Relaxed point defects in Mg2TeSe (R3m)

Each is one defect in a periodic cell, named by the atoms that it adds and removes. Nearby atoms may have rearranged, and its site needn't be the most stable one. Unless it was free, the lattice is the bulk crystal's, which may come from another functional.

Bi in place of one Se atom (BiMg24Se11Te12, charge +1), loosely relaxed in r2SCAN+rVV10:
48
Lattice="-8.7358 2.5218 -7.1566 -2.1839 -8.8263 -7.1566 -10.9197 1.2609 7.1566" pbc="T T T"
Bi -11.432 -6.019 -11.874
Mg -10.97 -3.342 -10.926
Te -8.7 -0.299 -8.337
Te -6.421 -4.002 -8.248
Te -10.912 -3.785 -8.193
Te -15.198 -3.712 -8.181
Te -3.995 -7.805 -7.455
Mg -8.71 -5.056 -7.203
Mg -17.342 -5.013 -7.167
Mg -6.501 -1.487 -7.196
Mg -13.083 -5.058 -7.134
Mg -10.978 -1.259 -7.112
Mg -4.249 -5.08 -6.981
Se -6.654 -1.255 -4.654
Se -17.416 -5.033 -4.586
Se -8.752 -5.003 -4.648
Se -11.054 -1.328 -4.565
Se -19.614 -1.192 -4.618
Se -15.335 -1.223 -4.557
Se -13.118 -5.053 -4.54
Se -4.492 -4.832 -4.471
Se -13.408 2.608 -4.521
Mg -15.255 -6.312 -4
Mg -6.508 1.24 -4.05
Mg -10.883 -6.284 -3.917
Mg -8.823 -2.508 -3.861
Mg -6.613 -6.23 -3.788
Mg -17.481 -2.497 -3.847
Mg -13.211 -2.541 -3.805
Mg -4.484 -2.365 -3.775
Mg -11.4 1.128 -3.815
Mg -15.486 1.278 -3.793
Te -10.743 -6.25 -1.154
Te -6.534 1.291 -1.244
Te -8.725 -2.52 -1.095
Te -10.955 1.259 -1.067
Te -13.106 -2.517 -1.026
Te -4.361 -2.416 -1.013
Te -15.34 1.264 -1.009
Mg -19.039 3.343 -0.156
Mg -8.706 0.016 -0.101
Mg -10.905 -3.763 -0.009
Mg -6.538 -3.709 0.037
Mg -13.132 0.011 0.036
Mg -4.422 0.068 0.102
Se -8.808 0.065 2.475
Se -13.148 0.028 2.627
Mg -10.916 -1.211 3.225

Bi in place of one Se atom (BiMg24Se11Te12, charge +3), loosely relaxed in r2SCAN+rVV10:
48
Lattice="-8.7358 2.5218 -7.1566 -2.1839 -8.8263 -7.1566 -10.9197 1.2609 7.1566" pbc="T T T"
Bi -11.668 -5.839 -10.583
Te -8.777 -0.216 -8.362
Te -10.719 -4.099 -8.322
Te -15.152 -3.831 -8.181
Te -6.42 -3.719 -8.232
Te -4.341 -7.453 -8.121
Mg -13.07 -5.181 -7.134
Mg -8.392 -5.201 -7.091
Mg -17.388 -4.998 -7.098
Mg -10.947 -1.353 -7.106
Mg -15.137 -1.291 -7.147
Se -6.725 -1.031 -4.651
Se -13.135 -5.357 -4.603
Se -8.568 -5.096 -4.565
Se -17.538 -4.96 -4.55
Se -4.39 -4.832 -4.606
Se -11.011 -1.643 -4.632
Se -15.114 -1.211 -4.557
Se -19.65 -1.148 -4.599
Se -13.107 2.356 -4.556
Mg -13.174 -2.924 -3.968
Mg -4.605 -2.305 -4
Mg -15.432 1.369 -3.965
Mg -10.773 -6.255 -3.859
Mg -6.394 -6.406 -3.802
Mg -15.444 -6.315 -3.767
Mg -8.672 -2.587 -3.831
Mg -17.431 -2.432 -3.838
Mg -6.673 1.441 -3.715
Mg -12.465 0.116 -3.381
Mg -2.213 -4.725 -3.276
Te -10.682 1.178 -1.379
Te -4.236 -2.628 -1.236
Te -12.954 -2.328 -1.205
Te -15.234 1.352 -1.158
Te -10.828 -6.278 -1.067
Te -8.626 -2.636 -1.052
Te -6.325 1.133 -0.999
Mg -8.542 -0.107 -0.092
Mg -10.901 -3.739 -0.003
Mg -15.107 -3.607 -0.003
Mg -17.397 0.06 -0.03
Mg -4.179 -0.188 0.055
Mg -13.149 0.117 0.053
Se -8.757 0.12 2.444
Se -13.148 0 2.572
Mg -10.829 -1.151 3.145
Mg -10.885 1.165 6.445

Bi in place of one Se atom (BiMg24Se11Te12, charge +2, atomic moments summing to 0.6 μB), loosely relaxed in r2SCAN+rVV10:
48
Lattice="-8.7358 2.5218 -7.1566 -2.1839 -8.8263 -7.1566 -10.9197 1.2609 7.1566" pbc="T T T"
Bi -11.388 -5.988 -11.798
Mg -11.041 -3.106 -10.773
Te -8.685 -0.343 -8.36
Te -6.396 -4.02 -8.271
Te -10.893 -3.803 -8.156
Te -15.194 -3.695 -8.177
Te -3.939 -7.857 -7.27
Mg -8.665 -5.056 -7.186
Mg -17.366 -4.99 -7.218
Mg -6.469 -1.505 -7.212
Mg -13.09 -5.04 -7.139
Mg -10.974 -1.244 -7.124
Mg -4.238 -5.067 -6.98
Se -6.673 -1.254 -4.676
Se -17.445 -5.011 -4.641
Se -13.117 -5.045 -4.562
Se -8.774 -4.99 -4.642
Se -11.047 -1.27 -4.576
Se -19.676 -1.248 -4.627
Se -15.342 -1.21 -4.576
Se -4.537 -4.797 -4.478
Mg -15.283 -6.304 -4.248
Mg -6.453 1.201 -4.012
Mg -10.896 -6.296 -3.935
Mg -17.482 -2.494 -3.866
Mg -13.221 -2.536 -3.851
Mg -8.828 -2.5 -3.854
Mg -6.648 -6.198 -3.765
Mg -4.502 -2.321 -3.792
Mg -15.515 1.27 -3.783
Mg -11.614 1.064 -3.677
Te -10.775 -6.246 -1.172
Te -6.509 1.294 -1.225
Te -13.105 -2.544 -1.075
Te -8.727 -2.523 -1.096
Te -4.338 -2.394 -1.033
Te -15.315 1.266 -1.009
Te -10.914 1.263 -1.049
Mg -19.036 3.306 -0.218
Mg -8.664 -0.003 -0.092
Mg -10.911 -3.761 -0.026
Mg -6.525 -3.685 0.022
Mg -13.124 -0.033 0.002
Mg -4.44 0.056 0.133
Se -8.817 0.05 2.472
Se -13.147 0.009 2.589
Se -4.702 0.114 2.658
Mg -10.92 -1.233 3.201

Bi in place of one Se atom (BiMg48Se23Te24, charge -1), relaxed in r2SCAN+rVV10:
96
Lattice="4.3679 -12.609 -7.1566 8.7358 -10.0872 7.1566 -10.9197 -11.3481 0" pbc="T T T"
Se -2.09 -23.965 -4.597
Se -0.014 -20.207 -4.591
Se -4.323 -20.089 -4.59
Se 2.129 -16.477 -4.567
Se 6.594 -16.467 -4.576
Se -2.184 -16.365 -4.578
Se -0.107 -12.599 -4.561
Bi 4.348 -12.611 -4.574
Se 2.135 -8.742 -4.568
Mg 0.051 -25.216 -3.857
Mg -2.208 -21.455 -3.864
Mg 2.189 -21.429 -3.855
Mg -4.363 -17.609 -3.853
Mg -4.267 -25.275 -3.83
Mg -6.553 -21.306 -3.827
Mg -0.036 -17.697 -3.845
Mg 4.368 -17.635 -3.841
Mg -2.247 -13.853 -3.829
Mg 2.055 -13.937 -3.797
Mg 0.01 -10.083 -3.832
Te 10.877 -21.419 -1.153
Te 0.017 -25.232 -1.071
Te 4.378 -25.219 -1.051
Te -2.191 -21.438 -1.08
Te 2.19 -21.429 -1.072
Te -0.016 -17.651 -1.058
Te -4.384 -17.63 -1.067
Te 4.386 -17.638 -1.057
Te -6.57 -13.859 -1.062
Te -4.366 -10.088 -1.064
Te 2.176 -6.27 -1.05
Te 2.185 -29.016 -1.045
Te 6.559 -21.44 -1.041
Te 8.76 -17.674 -1.045
Te -2.202 -13.869 -1.04
Te 2.139 -13.893 -0.975
Te 6.603 -13.899 -1.015
Te 0.013 -10.079 -1.047
Te 4.366 -10.027 -1.011
Te -2.183 -6.294 -1.046
Mg 4.37 -30.289 0.008
Mg -2.154 -26.508 0.025
Mg 2.193 -26.49 0.008
Mg 6.566 -26.477 0.014
Mg -0.003 -22.701 -0.033
Mg 4.368 -22.692 0.009
Mg 8.764 -22.687 0.041
Mg 10.937 -18.956 0.036
Mg -2.208 -18.915 -0.021
Mg 2.194 -18.895 -0.026
Mg 6.561 -18.91 0.015
Mg -4.393 -15.118 0.02
Mg 4.379 -15.108 0.012
Mg 6.535 -11.357 -0.022
Mg -6.578 -11.333 0.001
Mg -2.175 -11.337 0.003
Mg 2.206 -11.345 0.015
Mg -4.366 -7.564 0.001
Mg 0.006 -7.555 0.012
Mg 4.349 -7.524 0.029
Mg -2.162 -3.759 0.035
Mg 2.155 -3.744 0.029
Mg -0.034 -15.144 0.06
Se -0.016 -22.686 2.527
Se -2.197 -18.913 2.539
Se 2.205 -18.889 2.532
Se 6.546 -11.347 2.544
Se 2.175 -26.458 2.573
Se 4.318 -22.681 2.573
Se 6.551 -18.907 2.582
Se -4.363 -15.136 2.583
Se -0.018 -15.142 2.62
Se 4.376 -15.122 2.588
Se 8.729 -15.135 2.573
Se -2.14 -11.341 2.568
Se 2.198 -11.34 2.592
Se 0.003 -7.56 2.58
Se 4.351 -7.56 2.576
Mg 0.014 -20.154 3.236
Mg -0.018 -27.701 3.327
Mg -2.197 -23.964 3.255
Mg 2.145 -23.943 3.312
Mg -4.39 -20.174 3.256
Mg 4.367 -20.16 3.311
Mg -6.537 -16.415 3.333
Mg -2.198 -16.41 3.331
Mg 2.193 -16.382 3.315
Mg 6.555 -16.387 3.327
Mg 0.025 -12.61 3.319
Mg 4.382 -12.6 3.331
Mg 2.183 -8.82 3.33
Te 0.036 -20.15 5.986
Te 8.729 -12.646 6.003
Te 2.185 -16.388 6.098
Te 4.38 -12.6 6.117
Mg -2.185 -21.43 7.012

Bi in place of one Se atom (BiMg48Se23Te24, atomic moments summing to 0.6 μB), relaxed in r2SCAN+rVV10:
96
Lattice="4.3679 -12.609 -7.1566 8.7358 -10.0872 7.1566 -10.9197 -11.3481 0" pbc="T T T"
Se -2.065 -23.967 -4.588
Se -0.007 -20.216 -4.583
Se -4.311 -20.085 -4.583
Se 2.113 -16.504 -4.568
Se 6.602 -16.512 -4.583
Se -2.19 -16.368 -4.57
Se -0.132 -12.604 -4.569
Bi 4.329 -12.637 -4.408
Mg -4.151 -25.358 -3.886
Mg -6.562 -21.192 -3.871
Mg 0.079 -25.233 -3.832
Mg -2.187 -21.45 -3.84
Mg 2.192 -21.442 -3.842
Mg -0.062 -17.716 -3.828
Mg 4.358 -17.665 -3.837
Mg -4.369 -17.596 -3.829
Mg 1.924 -14.017 -3.803
Mg -2.274 -13.862 -3.824
Mg -0.016 -10.084 -3.838
Te -0.001 -25.224 -1.05
Te 4.369 -25.216 -1.056
Te -2.191 -21.438 -1.058
Te 2.173 -21.432 -1.057
Te 6.544 -21.429 -1.062
Te 4.362 -17.646 -1.06
Te 8.729 -17.649 -1.055
Te -6.563 -13.873 -1.052
Te 6.556 -13.873 -1.079
Te -4.338 -10.081 -1.076
Te 0.007 -10.09 -1.061
Te 4.367 -10.08 -1.062
Te -2.173 -6.304 -1.066
Te 2.183 -6.313 -1.062
Te -0.006 -2.562 -1.054
Te 2.186 -29.004 -1.043
Te 10.888 -21.425 -1.042
Te -0.026 -17.663 -1.043
Te -4.38 -17.649 -1.044
Te -2.202 -13.88 -1.039
Te 2.143 -13.891 -1.014
Mg 4.392 -30.218 0.016
Mg 2.185 -26.476 0.023
Mg 6.557 -26.466 0.02
Mg -0.01 -22.696 0.013
Mg 4.358 -22.691 0.012
Mg 8.703 -22.706 0.035
Mg -2.204 -18.927 0.028
Mg 2.182 -18.906 0.002
Mg 6.541 -18.906 0.008
Mg 10.911 -18.889 0.022
Mg -4.382 -15.133 0.038
Mg 4.367 -15.124 -0.006
Mg 8.728 -15.127 0.019
Mg -6.5 -11.354 0.013
Mg 6.546 -11.352 0
Mg -2.167 -11.35 0.016
Mg 2.187 -11.35 0.002
Mg -4.357 -7.564 0.011
Mg 0.001 -7.575 0.013
Mg 4.36 -7.574 0.028
Mg -2.211 -3.799 0.035
Mg 2.197 -3.808 0.022
Mg -0.03 -15.149 0.052
Se 2.168 -26.462 2.589
Se -0.028 -22.684 2.581
Se 4.307 -22.682 2.576
Se -2.192 -18.927 2.595
Se 2.192 -18.899 2.564
Se 6.547 -18.904 2.57
Se 10.847 -18.818 2.573
Se -4.357 -15.145 2.601
Se -0.006 -15.142 2.612
Se 4.376 -15.119 2.561
Se 8.704 -15.106 2.578
Se -2.134 -11.35 2.578
Se 6.545 -11.352 2.57
Se 2.203 -11.349 2.569
Se 0.002 -7.573 2.577
Se 4.374 -7.605 2.587
Mg -0.037 -27.681 3.318
Mg -2.203 -23.952 3.311
Mg 2.145 -23.945 3.32
Mg -4.372 -20.193 3.319
Mg 0.014 -20.161 3.286
Mg 4.368 -20.163 3.302
Mg -6.512 -16.452 3.327
Mg -2.181 -16.408 3.332
Mg 2.199 -16.381 3.3
Mg 6.542 -16.388 3.31
Mg 0.033 -12.615 3.315
Mg 4.372 -12.61 3.32
Mg 2.179 -8.837 3.315
Te 0.079 -20.13 6.075
Te 2.209 -16.372 6.083
Te 4.376 -12.6 6.101
Mg -2.133 -21.417 6.954
